Relaxed structures: amorphous SiO2/HfO2 with an oxide layer of 75% Ta and 25% Te

Each slab has the added oxide between SiO2 below and HfO2 above. Learned potentials melted, quenched and relaxed it. DFT then relaxed only its middle, for up to 12 steps.

A slab (Hf24O115Si24Ta6Te2), relaxed in r2SCAN:
171
Lattice="10.5 0 0 0 10.5 0 0 0 30" pbc="T T F"
O 8.393 4.509 5.229
O 8.244 7.063 5.218
O 7.973 9.884 5.303
O 0.347 5.81 5.44
O 7.394 2.097 5.571
O 5.726 4.216 5.704
O 3.001 4.612 5.733
Si 9.213 5.822 5.755
O 9.852 1.128 5.907
Si 7.237 3.66 6.007
Si 8.248 0.815 6.079
Si 8.273 8.459 6.06
O 0.649 3.451 6.15
Si 1.443 4.853 6.243
O 4.195 2.248 6.34
Si 4.308 3.884 6.427
O 9.821 8.393 6.497
Si 0.405 1.994 6.787
O 1.873 1.411 7.038
O 1.326 9.439 7.307
Si 3.43 1.327 7.427
O 9.158 5.789 7.382
O 7.431 8.527 7.475
O 3.8 10.243 7.532
O 7.784 0.582 7.633
O 7.485 3.846 7.62
O 1.698 5.361 7.774
Si 0.031 8.687 7.899
O 4.382 4.26 8.031
O 3.086 7.684 8.094
O 10.147 2.132 8.182
Si 2.68 9.255 8.155
Si 8.338 4.94 8.478
Si 7.905 9.722 8.514
Si 1.965 6.646 8.713
O 0.535 7.417 8.77
O 9.495 9.501 8.844
O 3.798 1.893 8.899
Si 3.897 3.453 9.365
O 7.617 6.043 9.422
O 9.2 4.08 9.533
Si 9.748 2.571 9.691
O 2.504 9.35 9.815
O 7.182 9.935 9.924
O 2.535 3.965 10.07
O 2.612 6.589 10.184
O 8.717 1.524 10.352
O 5.008 3.473 10.518
O 0.456 2.702 10.757
Si 2.589 8.083 10.889
Si 7.602 0.574 11.021
Si 7.71 6.405 11.01
O 6.282 1.396 11.344
Si 1.445 3.888 11.292
O 6.571 7.547 11.269
O 0.718 5.302 11.549
O 9.191 6.915 11.48
Si 5.1 2.381 11.71
O 1.178 8.005 11.684
O 3.947 8.187 11.754
O 3.783 1.437 11.931
O 7.245 5.113 11.858
Si 0.192 6.747 12.118
Si 5.413 7.846 12.36
O 8.077 10.43 12.427
O 2.031 3.35 12.718
O 5.356 3.221 13.044
Te 2.282 1.271 13.075
O 5.85 9.166 13.225
O 5.315 6.502 13.315
Ta 6.509 4.632 13.574
O 0.317 6.805 13.721
Si 7.334 9.691 13.676
O 8.217 8.388 14.008
O 3.136 10.318 14.039
O 7.847 3.298 14.078
O 8.042 5.746 14.433
O 0.004 4.172 14.678
O 2.493 2.068 14.81
O 7.258 0.166 14.995
O 2.989 5.093 15.148
Si 7.956 7.237 15.144
O 5.656 4.756 15.239
O 2.982 7.769 15.238
Ta 1.76 3.773 15.323
Hf 4.647 6.453 15.38
Te 8.826 3.904 15.566
Hf 0.69 7.35 15.574
O 6.459 7.391 15.72
O 9.389 2.021 15.76
Hf 3.047 9.584 15.852
O 9.267 7.283 16.073
O 1.143 9.257 16.398
Ta 8.119 0.868 16.567
O 6.987 2.49 16.948
O 0.933 6.006 16.921
O 1.494 3.158 17.018
O 9.111 9.844 16.96
O 4.618 9.473 17.095
O 4.481 6.37 17.35
O 6.96 0.413 18.341
O 9.48 1.319 18.344
Hf 0.144 9.681 18.286
O 4.382 1.037 18.476
Hf 5.755 2.498 18.531
O 9.789 4.31 18.54
O 1.583 0.683 18.638
O 4.879 4.298 18.727
O 6.572 7.972 18.662
Hf 0.647 2.65 18.845
O 9.649 7.883 18.845
O 1.633 8.043 18.764
Ta 5.497 9.645 18.781
Hf 0.443 6.145 18.879
Ta 5.371 6.332 18.919
O 1.777 4.67 19.175
O 7.18 5.649 19.319
O 4.278 8.038 19.271
O 7.233 2.634 19.86
Hf 8.377 0.905 20.018
Hf 3.128 0.873 20.131
Hf 8.525 4.238 20.098
Hf 8.091 7.612 20.09
Hf 3.371 4.16 20.203
O 10.068 10.194 20.318
O 2.032 2.536 20.365
Ta 2.69 7.98 20.357
O 4.268 6.043 20.526
O 7.576 9.589 20.451
O 4.816 10.077 20.512
O 4.567 2.509 20.551
O 9.867 2.569 20.553
O 9.514 5.947 20.591
O 2.199 9.664 20.831
O 1.433 6.66 20.92
O 6.762 7.008 21.648
O 9.112 7.988 21.921
O 8.555 3.946 22.112
O 3.422 4.363 22.194
O 6.053 0.982 22.303
O 8.76 1.086 22.332
O 5.951 4.428 22.313
O 3.49 7.833 22.318
Hf 9.848 9.893 22.268
O 3.44 0.983 22.354
O 0.668 4.456 22.537
Hf 10.499 6.452 22.52
Hf 4.93 2.71 22.69
Hf 5.036 6.243 22.72
Hf 10.098 2.654 22.797
O 0.74 0.797 22.861
Hf 4.837 9.922 23.033
O 0.762 8.4 23.067
Hf 7.611 7.664 23.391
O 5.636 8.191 23.522
Hf 7.522 4.356 23.715
O 8.915 6.089 23.727
Hf 2.216 4.459 23.839
O 8.35 9.564 23.83
Hf 7.39 1.043 23.868
Hf 2.316 1.179 24.001
Hf 2.456 7.805 23.977
O 3.563 2.78 24.23
O 6.284 2.795 24.198
O 6.485 6.03 24.217
O 3.641 6.071 24.239
O 8.759 2.713 24.349
O 1.187 6.214 24.281
O 1.085 2.789 24.402
O 3.017 9.76 24.425
O 5.774 0.1 24.608

A slab (Hf24O115Si24Ta6Te2), relaxed in r2SCAN:
171
Lattice="10.5 0 0 0 10.5 0 0 0 30" pbc="T T F"
O 4.413 2.258 5.283
O 3.94 5.146 5.334
O 2.058 3.404 5.472
O 4.41 7.723 5.588
O 2.868 0.084 5.744
O 1.858 6.798 5.743
O 5.436 10.142 5.675
Si 3.628 3.621 5.817
O 9.622 7.086 5.792
O 7.02 7.79 5.949
Si 4.308 0.776 6.032
O 0.536 1.276 5.981
Si 3.434 6.524 6.069
Si 5.616 8.594 6.239
O 0.703 9.109 6.162
O 10.113 3.799 6.313
Si 0.883 2.815 6.402
O 7.891 5.193 6.422
Si 0.564 7.515 6.42
Si 8.194 6.815 6.543
Si 1.424 10.497 6.481
O 8.135 2.381 7.134
Si 8.693 3.921 7.086
O 3.928 3.719 7.406
O 4.317 1.161 7.624
O 3.536 6.479 7.679
O 1.507 2.741 7.918
O 5.439 8.671 7.855
O 0.491 7.145 8.016
O 1.609 0.13 8.103
O 8.406 7.182 8.123
O 6.822 0.281 8.152
Si 7.302 1.797 8.418
Si 4.563 2.6 8.361
O 6.127 2.892 8.459
O 8.848 4.271 8.647
Si 1.221 1.483 8.905
Si 6.03 9.64 9.006
O 10.135 1.551 9.105
Si 9.74 7.282 9.062
Si 3.657 6.544 9.26
O 5.232 6.572 9.747
O 9.838 8.731 9.785
O 4.083 2.674 9.871
O 2.767 7.764 9.908
O 7.819 1.708 9.965
O 3.053 5.215 9.974
O 7.072 8.93 10.019
O 4.816 10.146 9.971
Si 8.828 4.684 10.203
O 9.693 6.09 10.201
O 1.863 1.582 10.387
Si 9.343 1.791 10.492
O 7.302 5.02 10.676
O 9.479 3.371 10.99
Si 6.039 5.97 11.043
Si 3.164 2.24 11.107
Si 9.965 9.342 11.294
O 9.835 0.489 11.373
Si 2.36 7.971 11.482
Si 3.278 5.101 11.582
Si 7.1 8.711 11.627
Si 4.546 10.143 11.582
O 0.901 8.675 11.784
O 4.888 5.198 11.918
O 6.58 7.21 11.945
O 3.95 1.107 11.962
O 2.808 3.586 11.974
O 3.481 9.007 12.044
O 8.638 8.847 12.126
O 2.529 6.463 12.179
O 6.003 9.772 12.267
O 8.438 4.656 13.97
O 8.452 0.881 14.252
O 0.791 5.59 14.523
O 0.729 10.473 14.613
O 3.95 0.083 14.675
O 3.656 5.07 14.908
O 3.173 7.81 14.976
O 10.238 2.833 15.24
Ta 9.629 4.69 15.22
Te 5.482 5.578 15.27
Te 5.685 10.226 15.302
Ta 9.745 0.959 15.4
Hf 2.312 9.677 15.446
Ta 2.234 6.245 15.474
O 6.112 3.904 15.621
O 6.084 1.429 15.843
O 9.175 6.669 15.852
O 1.106 7.975 16.163
O 9.111 9.636 16.463
Hf 7.168 2.732 16.93
O 8.648 4.319 16.914
Ta 9.906 8 16.869
O 5.075 5.996 17.019
O 5.016 9.706 16.961
O 1.832 0.025 17.128
O 8.756 1.486 17.118
O 1.751 5.559 17.169
O 9.873 6.886 18.48
O 6.63 1.485 18.565
O 6.796 3.987 18.561
O 10.498 9.294 18.621
O 3.484 4.027 18.715
Hf 8.806 0.1 18.807
O 3.455 1.218 18.807
O 7.012 6.515 18.845
O 3.374 9.286 18.838
O 7.113 9.445 18.754
O 0.181 1.301 18.893
O 0.115 4.367 18.926
Hf 8.629 5.187 18.88
O 3.421 6.498 18.946
Hf 5.197 10.377 18.902
Hf 5.215 5.36 19.024
Ta 1.938 5.121 19.076
Ta 1.796 10.498 19.051
Hf 3.55 2.571 20.273
Hf 6.87 2.609 20.267
Hf 10.487 2.72 20.266
O 8.639 3.728 20.308
Hf 3.467 7.929 20.314
Hf 10.372 7.896 20.275
Hf 7.058 7.952 20.261
O 5.256 8.983 20.411
O 8.635 1.234 20.542
O 1.821 3.717 20.524
O 5.225 3.799 20.504
O 1.631 9.032 20.481
O 8.792 9.065 20.507
O 1.555 6.404 20.578
O 1.816 1.185 20.727
O 5.248 1.198 20.712
O 8.785 6.448 20.724
O 5.229 6.508 20.727
O 3.469 2.345 22.366
O 6.97 2.345 22.366
O 10.468 2.347 22.368
O 3.468 7.596 22.371
O 6.973 7.594 22.374
O 10.468 7.598 22.376
O 3.469 5.071 22.567
O 6.972 5.07 22.566
O 10.471 5.072 22.568
O 3.471 10.319 22.563
O 6.975 10.318 22.566
O 10.471 10.32 22.565
Hf 1.721 0.934 22.851
Hf 5.223 0.933 22.85
Hf 8.722 0.934 22.853
Hf 1.72 6.186 22.859
Hf 5.222 6.183 22.857
Hf 8.721 6.186 22.86
Hf 3.47 3.596 23.952
Hf 6.971 3.596 23.952
Hf 10.47 3.598 23.954
Hf 3.472 8.849 23.955
Hf 6.973 8.848 23.957
Hf 10.471 8.85 23.958
O 1.723 2.303 24.322
O 5.221 2.304 24.32
O 8.718 2.302 24.325
O 1.726 7.555 24.331
O 5.218 7.555 24.326
O 8.719 7.553 24.334
O 1.72 4.744 24.382
O 5.221 4.744 24.38
O 8.721 4.743 24.382
O 1.72 9.996 24.378
O 5.223 9.996 24.378
O 8.723 9.995 24.381

A slab (Hf24O115Si24Ta6Te2), relaxed in r2SCAN:
171
Lattice="10.5 0 0 0 10.5 0 0 0 30" pbc="T T F"
O 0.461 9.756 5.273
O 0.655 1.933 5.378
O 9.621 7.134 5.468
O 3.019 0.403 5.705
O 9.746 4.379 5.772
Si 1.363 0.512 5.882
Si 9.87 8.713 5.966
O 8.379 9.39 5.956
Si 10.28 2.947 6.363
Si 9.252 5.818 6.416
O 5.738 10.232 6.385
O 7.651 5.815 6.821
O 3.642 8.702 6.824
Si 4.124 10.233 6.763
O 8.962 2.128 6.901
O 4.944 6.432 6.899
Si 7.14 9.61 7.013
O 2.16 6.698 7.362
O 0.056 8.493 7.419
O 1.25 0.537 7.498
Si 3.674 7.267 7.534
Si 6.43 6.566 7.614
O 0.745 3.134 7.678
O 6.796 8.162 7.677
O 10.139 5.967 7.772
Si 0.728 7.141 8.015
O 7.773 0.113 8.127
O 4.055 0.388 8.256
Si 8.644 1.46 8.353
Si 0.999 1.764 8.535
O 6.143 5.999 9.135
O 3.961 7.389 9.129
O 10.043 1.353 9.18
O 7.602 2.393 9.226
O 2.278 1.93 9.489
Si 3.748 1.214 9.612
O 0.899 7.244 9.594
O 4.933 2.31 9.769
Si 5.27 7.027 10.051
Si 6.452 2.42 10.376
O 6.144 8.37 10.391
Te 8.042 8.567 10.75
O 3.634 0.216 10.876
Si 0.909 7.459 11.174
O 6.619 1.118 11.345
O 6.538 3.748 11.321
O 0.427 9.009 11.359
O 4.8 6.393 11.451
O 2.384 7.279 11.739
O 0.288 1.074 12.043
O 10.463 6.451 12.004
Si 3.827 7.25 12.431
Si 3.71 10.233 12.422
O 10.383 3.71 12.538
O 4.368 8.762 12.518
O 8.011 8.195 12.647
Si 0.631 10.08 12.568
Si 6.371 3.916 12.947
Si 6.365 1.042 12.957
Si 0.643 2.352 12.982
O 2.197 10.077 13.04
O 2.301 2.406 13.072
O 4.783 0.68 13.207
O 4.74 4.036 13.285
O 7.414 0.02 13.576
O 6.721 2.47 13.594
O 7.229 5.061 13.623
Ta 0.052 5.376 13.607
O 1.84 4.769 13.69
O 10.021 9.641 13.677
Si 8.42 9.288 13.817
O 3.76 6.59 13.873
Ta 3.26 3.542 14.264
O 0.212 1.961 14.495
O 9.286 6.666 14.537
O 1.206 6.779 14.824
O 9.645 4.297 15.024
Si 2.802 6.484 15.162
O 8.204 8.908 15.36
Ta 7.616 5.728 15.504
O 3.833 2.355 15.593
O 6.305 6.848 15.63
Si 10.159 2.906 15.715
O 3.045 4.961 15.805
Hf 10.214 7.568 16.179
O 1.241 9.098 16.205
O 3.359 7.491 16.253
O 6.318 1.288 16.365
O 9.006 1.979 16.38
O 6.962 4.138 16.385
O 0.978 3.324 16.562
Hf 7.199 9.846 16.945
O 4.955 9.911 16.99
O 2.595 0.434 17.148
O 8.73 6.48 17.051
Ta 4.517 1.403 17.181
O 9.523 9.459 17.38
O 0.718 6.246 17.452
Hf 3.243 8.935 17.494
Te 0.648 10.489 17.473
Ta 7.547 2.741 17.559
Ta 2.132 4.522 17.675
O 9.025 3.928 17.957
O 5.512 2.662 18.203
O 3.125 3.03 18.236
O 7.71 0.75 18.334
O 7.126 8.522 18.328
O 3.367 5.707 18.472
O 1.347 9.158 18.689
Hf 9.667 5.598 18.837
O 0.347 1.217 18.878
O 4.156 0.729 19.186
O 0.959 4.4 19.194
O 4.029 8.339 19.283
O 7.702 6 19.546
O 7.487 2.879 19.568
Hf 4.232 2.734 20.075
Hf 4.08 6.399 20.168
Hf 7.58 8.069 20.166
Hf 7.616 0.813 20.312
Hf 0.4 2.846 20.37
O 5.17 4.524 20.372
O 9.739 7.282 20.382
O 9.032 9.708 20.439
O 9.422 4.406 20.637
Hf 0.45 8.989 20.554
O 6.316 9.73 20.588
Hf 7.369 4.454 20.71
Hf 4.173 9.843 20.653
O 2.341 2.334 20.854
O 5.761 1.713 20.988
O 9.356 1.718 21.001
O 2.379 6.876 20.966
O 5.871 7.086 20.961
O 2.242 9.868 21.033
O 0.597 3.132 22.543
O 4.094 3.133 22.541
O 7.595 3.134 22.541
O 0.599 8.385 22.537
O 4.097 8.383 22.539
O 7.599 8.385 22.538
O 0.596 0.605 22.737
O 4.096 0.606 22.734
O 7.598 0.608 22.735
O 0.593 5.856 22.738
O 4.097 5.857 22.736
O 7.594 5.856 22.736
Hf 2.346 1.72 23.025
Hf 5.847 1.721 23.023
Hf 9.348 1.722 23.026
Hf 2.345 6.97 23.021
Hf 5.846 6.972 23.022
Hf 9.344 6.97 23.023
Hf 0.595 4.384 24.127
Hf 4.095 4.384 24.125
Hf 7.593 4.384 24.125
Hf 0.596 9.632 24.124
Hf 4.096 9.634 24.123
Hf 7.597 9.635 24.123
O 5.845 0.28 24.547
O 2.346 3.088 24.498
O 5.845 3.088 24.495
O 9.347 3.09 24.498
O 2.345 5.53 24.549
O 2.345 8.339 24.492
O 5.848 8.34 24.493
O 9.346 8.339 24.494
O 2.347 0.28 24.551
O 9.345 0.281 24.552
O 5.845 5.53 24.55
O 9.342 5.53 24.552

A slab (Hf24O115Si24Ta6Te2), relaxed in r2SCAN:
171
Lattice="10.5 0 0 0 10.5 0 0 0 30" pbc="T T F"
O 3.448 8.718 5.215
O 6.03 9.548 5.344
O 0.634 7.739 5.369
O 8.596 8.468 5.703
O 4.009 0.845 5.811
Si 2.166 7.961 5.941
Si 4.506 9.771 5.926
O 7.993 0.663 5.976
O 9.42 3.087 6.095
Si 7.485 9.611 6.117
O 9.349 5.873 6.186
O 2.666 6.396 6.167
O 3.148 3.468 6.278
Si 9.773 7.464 6.259
O 10.472 0.589 6.361
Si 9.185 1.55 6.654
Si 3.411 1.947 6.873
Si 9.834 4.478 6.9
Si 2.521 4.906 6.875
O 0.948 4.583 7.049
O 1.863 9.152 7.055
Si 1.078 0.036 7.416
O 2.069 1.305 7.532
O 4.611 9.432 7.524
O 7.209 9.273 7.68
O 10.144 7.732 7.836
O 4.399 2.02 8.171
O 3.348 5.159 8.232
O 8.902 1.745 8.254
O 6.636 3.479 8.275
O 9.188 4.302 8.388
Si 5.838 8.989 8.478
Si 8.05 3.101 8.739
O 0.243 10.16 8.756
O 5.655 7.423 8.867
Si 0.065 8.612 9.095
Si 3.911 2.06 9.708
O 1.415 7.911 9.702
Si 3.611 5.055 9.814
O 5.648 9.778 9.899
O 2.634 1.069 10.03
O 3.321 3.522 10.211
Si 6.189 6.605 10.225
O 8.171 2.669 10.329
O 5.079 5.442 10.351
O 7.687 5.944 10.512
O 9.643 8.69 10.461
O 10.391 5.895 10.561
O 2.577 5.901 10.779
Si 1.237 6.734 10.777
O 4.997 1.902 10.928
O 0.303 2.134 11.104
Si 1.644 1.225 11.312
Si 9.274 2.58 11.446
Si 9.008 5.586 11.382
O 6.119 7.712 11.419
Si 5.734 9.29 11.448
O 1.074 10.228 11.695
Si 10.441 9.123 11.811
O 9.218 4.107 12.025
O 6.886 10.182 12.139
O 0.801 7.647 12.251
O 4.362 9.406 12.32
O 2.636 1.847 12.429
O 8.697 1.602 12.63
Ta 4.395 2.649 12.583
O 9.123 6.441 12.793
O 9.292 9.476 12.885
Si 8.104 0.161 13.04
O 6.01 3.911 13.11
O 3.346 4.136 13.404
Si 0.04 6.696 13.587
O 5.134 1.467 13.699
O 0.953 5.456 13.907
Si 3.856 9.322 13.865
Te 7.379 3.964 14.346
O 2.8 10.48 14.29
O 3.264 7.94 14.48
O 7.891 0.071 14.627
O 10.24 7.753 14.743
O 0.062 0.086 15.026
O 0.996 2.886 14.96
Te 2.331 4.196 14.978
O 5.047 9.575 15.003
Ta 9.234 9.298 15.355
O 6.78 5.323 15.489
O 6.765 2.596 15.587
Hf 1.711 1.031 15.67
Hf 4.906 1.014 15.711
O 3.433 2.483 15.679
O 7.641 8.213 15.78
Hf 3.55 8.489 16.435
O 3.545 0.021 16.831
O 1.718 7.585 16.836
Hf 7.08 6.747 16.862
O 5.015 7.315 17.075
O 9.721 9.168 17.182
O 1.127 0.627 17.445
O 5.892 1.023 17.483
Ta 7.431 2.44 17.46
O 8.783 3.76 17.538
O 9.054 6.616 17.492
O 8.634 1.142 17.87
Ta 0.191 7.526 17.877
O 6.226 3.345 18.577
O 0.78 5.808 18.833
O 3.521 8.919 18.77
Hf 10.247 0.349 18.873
O 6.549 6.118 18.852
O 6.088 8.995 18.911
O 3.799 5.46 18.951
Hf 4.718 0.172 19.103
O 3.808 2.2 19.123
Hf 10.085 4.144 19.122
O 0.668 8.878 19.118
O 0.487 2.356 19.181
Hf 4.802 7.356 19.25
Ta 4.644 3.89 19.575
O 8.761 10.2 20.032
O 8.539 4.478 20.243
O 3.188 0.288 20.518
Hf 2.085 2.051 20.524
O 8.428 7.372 20.515
Hf 2.036 5.728 20.603
Ta 7.379 5.884 20.616
Hf 2.084 9.023 20.571
Hf 7.268 9.211 20.558
O 3.307 7.347 20.676
O 5.844 0.235 20.797
O 0.757 0.407 20.859
O 3.162 3.865 20.867
O 0.658 4.124 20.936
O 5.813 4.343 20.968
O 5.901 7.361 21.014
O 0.851 7.343 21.089
O 1.853 2.195 22.644
O 7.103 2.185 22.645
O 1.856 5.683 22.638
O 7.105 5.687 22.642
O 1.855 9.186 22.643
O 7.106 9.181 22.644
O 4.578 2.184 22.837
O 9.826 2.189 22.835
O 4.58 5.684 22.834
O 9.829 5.687 22.831
O 4.58 9.183 22.835
O 9.831 9.19 22.837
Hf 0.444 0.44 23.127
Hf 5.694 0.434 23.128
Hf 0.446 3.938 23.125
Hf 5.695 3.936 23.127
Hf 0.447 7.435 23.122
Hf 5.698 7.434 23.128
Hf 3.11 2.186 24.226
Hf 8.36 2.186 24.228
Hf 3.111 5.683 24.223
Hf 8.363 5.685 24.225
Hf 3.111 9.183 24.225
Hf 8.361 9.184 24.226
O 1.817 0.441 24.597
O 7.067 0.435 24.598
O 1.818 3.942 24.6
O 7.069 3.938 24.598
O 1.819 7.435 24.594
O 7.07 7.436 24.601
O 9.511 7.434 24.647
O 4.257 0.432 24.65
O 9.508 0.437 24.653
O 4.26 3.934 24.651
O 9.511 3.936 24.65
O 4.26 7.434 24.651

A slab (Hf24O115Si24Ta6Te2), relaxed in r2SCAN:
171
Lattice="10.5 0 0 0 10.5 0 0 0 29" pbc="T T F"
O 6.463 9.793 5.026
O 0.962 0.732 5.08
O 8.982 10.395 5.087
O 3.79 0.089 5.308
O 9.45 2.54 5.328
O 8.366 7.775 5.264
O 7.145 3.904 5.407
O 9.337 5.275 5.637
Si 7.912 9.303 5.605
Si 9.97 1.032 5.687
O 4.889 5.607 5.71
O 4.597 8.189 5.754
Si 2.286 0.317 5.944
Si 5.062 9.721 5.864
O 4.737 3.018 5.95
Si 8.681 3.822 5.975
Si 5.747 4.28 6.142
Si 9.066 6.73 6.319
Si 4.341 6.861 6.615
O 0.046 7.358 6.649
O 1.889 9.407 6.655
O 2.49 1.681 6.817
O 2.732 6.909 6.96
Si 3.699 2.698 7.14
Si 1.471 7.931 7.213
O 7.829 9.237 7.239
O 9.979 0.842 7.303
O 5.452 10.163 7.403
O 8.748 3.639 7.595
O 8.011 6.479 7.579
O 3.157 4.156 7.68
O 6.177 4.528 7.693
O 5.326 6.929 7.925
O 0.675 4.201 8.319
Si 6.609 5.971 8.299
Si 6.807 9.943 8.293
O 4.516 2.015 8.359
O 7.589 0.849 8.616
Si 9.216 0.845 8.722
O 1.203 8.255 8.785
Si 9.75 3.674 8.858
Si 2.158 4.27 8.917
O 9.611 9.93 9.372
O 9.72 2.179 9.505
O 2.495 5.667 9.627
O 2.427 2.92 9.804
O 6.878 5.789 9.829
Si 0.079 8.741 9.841
O 6.502 9.293 9.776
Si 3.831 2.064 9.892
O 9.428 4.768 9.972
O 9.711 7.444 10.227
O 3.506 0.517 10.358
Si 9.8 5.992 10.949
O 4.641 2.857 11.073
O 0.843 9.435 11.098
Si 2.406 6.217 11.151
Si 6.952 5.976 11.413
O 2.772 7.725 11.41
Si 6.655 8.994 11.382
O 0.808 5.843 11.552
O 6.377 7.446 11.678
Ta 2.519 9.991 11.687
O 8.489 5.928 11.915
O 8.152 9.377 11.919
O 3.331 5.096 11.987
O 5.983 4.887 12.066
Si 4.601 4.064 12.2
O 5.585 9.72 12.428
O 1.881 1.059 12.456
O 9.693 0.908 12.793
O 9.577 3.567 13.106
O 3.188 9.395 13.356
Hf 0.542 2.226 13.531
Te 8.588 10.2 13.648
O 4.562 3.514 13.72
Si 4.729 9.18 13.744
O 5.076 7.614 14.043
O 10.023 6.372 14.091
O 7.492 5.553 14.289
Te 1.757 5.915 14.394
O 9.905 9.104 14.376
Ta 9.171 4.664 14.555
O 0.822 4.237 14.722
O 4.959 10.008 15.104
O 0.37 1.404 15.211
Ta 6.246 6.662 15.194
O 8.311 3.079 15.436
O 3.247 5.287 15.365
O 7.708 7.921 15.49
O 2.695 2.55 15.62
Ta 4.206 3.569 15.658
O 1.396 7.173 15.771
Hf 9.933 7.538 15.787
O 5.196 1.916 16.067
O 5.695 5.098 16.146
O 7.745 0.124 16.185
Si 4.71 0.415 16.442
O 9.59 5.537 16.449
O 5.754 7.544 16.842
Hf 1.431 1.549 16.929
Ta 8.258 1.869 16.863
O 3.214 0.366 17.159
Ta 7.233 8.94 17.272
O 9.9 0.996 17.442
O 9.133 8.401 17.485
O 5.612 10.212 17.612
O 4.085 4.034 17.687
O 1.474 3.278 17.906
O 9.069 3.414 17.962
O 6.9 2.127 18.115
Hf 5.135 5.817 18.131
Hf 0.061 4.766 18.242
O 3.505 7.013 18.216
O 0.352 6.806 18.516
O 7.095 7.81 18.847
O 7.891 10.28 18.788
O 1.336 0.799 18.906
O 6.708 5.024 19.044
Hf 9.908 0.261 19.349
Hf 3.083 3.648 19.435
Hf 8.92 7.253 19.387
Hf 3.051 10.352 19.468
Hf 6.18 0.51 19.601
Hf 7.795 3.483 19.611
Hf 2.211 6.932 19.604
O 1.562 4.952 19.717
O 4.057 1.766 19.823
O 1.904 8.863 19.833
O 9.315 5.245 19.869
O 4.171 5.272 19.977
O 4.754 9.419 19.978
O 9.512 1.995 20.076
O 9.732 8.871 20.092
O 6.725 2.044 20.56
O 3.071 0.165 21.649
O 8.324 0.171 21.635
O 8.324 3.667 21.635
O 3.074 7.153 21.648
O 8.326 7.165 21.632
O 3.072 3.654 21.656
O 0.349 0.167 21.844
O 5.594 0.167 21.832
O 0.349 3.665 21.848
O 5.596 3.665 21.838
O 0.352 7.167 21.839
O 5.598 7.163 21.829
Hf 4.477 1.915 22.134
Hf 9.733 1.917 22.127
Hf 4.479 5.413 22.134
Hf 9.735 5.417 22.123
Hf 4.481 8.913 22.126
Hf 9.736 8.917 22.124
Hf 1.816 0.163 23.235
Hf 7.065 0.167 23.218
Hf 1.815 3.662 23.24
Hf 7.068 3.667 23.22
Hf 1.816 7.162 23.233
Hf 7.067 7.166 23.215
O 3.108 1.907 23.613
O 8.355 1.92 23.592
O 3.107 5.411 23.608
O 8.356 5.42 23.587
O 3.108 8.908 23.597
O 5.916 8.917 23.647
O 8.355 8.917 23.585
O 0.664 1.914 23.664
O 5.916 1.917 23.654
O 0.664 5.417 23.66
O 5.917 5.42 23.654
O 0.665 8.914 23.661
